Relaxed structures: I41md NbAs(001) on Fm-3m Au(111)

3 cells of NbAs(001) on 5 of Au(111), with [1-10] along [1-21]; the film is strained by +3.1% and −0.8% in the plane and −0.9% along its normal. The learned potential PET-MAD placed the film on the substrate, for up to three pairs of terminations. DFT then relaxed up to 6 Å on each side of the interface, with the rest of the substrate held and the rest of the film rigid, and the same atoms of each slab alone.

The interface (12 As, 25 Au and 12 Nb atoms), relaxed in r2SCAN+rVV10:
49
Lattice="0 5.0357 0 -7.2684 -2.5178 0 0 0 34.56" pbc="T T F"
Au -7.267 -0.842 6.559
Au -4.36 -0.842 6.559
Au -5.813 1.676 6.559
Au -2.906 1.676 6.559
Au -1.452 4.194 6.559
Au -5.814 -0.004 8.987
Au -2.907 -0.004 8.987
Au -4.361 2.514 8.987
Au -1.454 2.514 8.987
Au 0 5.032 8.987
Au -5.815 -1.679 11.358
Au -4.361 0.839 11.358
Au -1.454 0.839 11.358
Au -2.907 3.357 11.358
Au 0 3.357 11.358
Au -7.252 -0.834 13.731
Au -4.354 -0.829 13.712
Au -2.923 1.641 13.717
Au -5.81 1.703 13.699
Au -1.427 4.151 13.705
Au -2.848 -0.156 16.103
Au -0.005 0.014 16.106
Au -1.53 2.332 16.124
Au -4.419 2.618 16.115
Au -5.797 0.158 16.151
Nb -5.997 -1.406 18.389
Nb -3.572 1.235 18.367
Nb -1.135 3.819 18.38
As -5.981 1.143 19.316
As -1.156 1.276 19.311
As -3.565 3.748 19.301
Nb -7.203 -0.043 21.282
Nb -2.362 -0.028 21.271
Nb -4.778 2.47 21.268
As -4.778 -0.045 22.223
As -7.203 2.477 22.219
As -2.36 2.485 22.223
Nb -5.992 1.219 24.166
Nb -1.147 1.219 24.166
Nb -3.57 3.737 24.166
As -5.992 -1.298 25.124
As -3.569 1.22 25.124
As -1.146 3.738 25.124
Nb -4.783 -0.031 27.113
Nb -7.206 2.486 27.113
Nb -2.36 2.486 27.113
As -7.208 -0.034 28.033
As -2.363 -0.033 28.033
As -4.785 2.484 28.033

The strained slab of I41md NbAs(001) alone (12 As and 12 Nb atoms), relaxed in r2SCAN+rVV10:
24
Lattice="0 5.0357 0 -7.2684 -2.5178 0 0 0 22.4" pbc="T T F"
Nb -6.001 -1.279 6.522
Nb -3.578 1.239 6.523
Nb -1.156 3.757 6.522
As -6.001 1.239 6.942
As -1.155 1.239 6.944
As -3.578 3.757 6.945
Nb -7.202 -0.031 9.009
Nb -2.356 -0.03 9.01
Nb -4.779 2.487 9.009
As -4.78 -0.029 9.997
As -7.203 2.489 9.997
As -2.357 2.489 9.997
Nb -5.991 1.23 11.962
Nb -1.145 1.23 11.962
Nb -3.568 3.747 11.962
As -5.99 -1.287 12.92
As -3.567 1.231 12.92
As -1.144 3.748 12.92
Nb -4.782 -0.021 14.909
Nb -7.204 2.497 14.909
Nb -2.359 2.497 14.909
As -7.207 -0.023 15.829
As -2.361 -0.023 15.829
As -4.784 2.495 15.829
